Relaxed crystal structures

MgMoO4 (Imm2), relaxed in PBE:
{"group": "Imm2", "cell": {"a": 18.885, "b": 6.088, "c": 9.494}, "sites": [["Mo", "2a", 0, 0, 0.1127], ["Mg", "2b", 0, 0.5, 0.8895], ["Mg", "4c", 0.1777, 0, 0.1408], ["Mo", "4c", 0.3189, 0, 0.413], ["O", "4d", 0, 0.235, 0.0039], ["O", "4c", 0.0791, 0, 0.2145], ["O", "4c", 0.4013, 0, 0.3223], ["O", "8e", 0.1866, 0.2627, 0.0206], ["O", "4c", 0.249, 0, 0.2887]]}
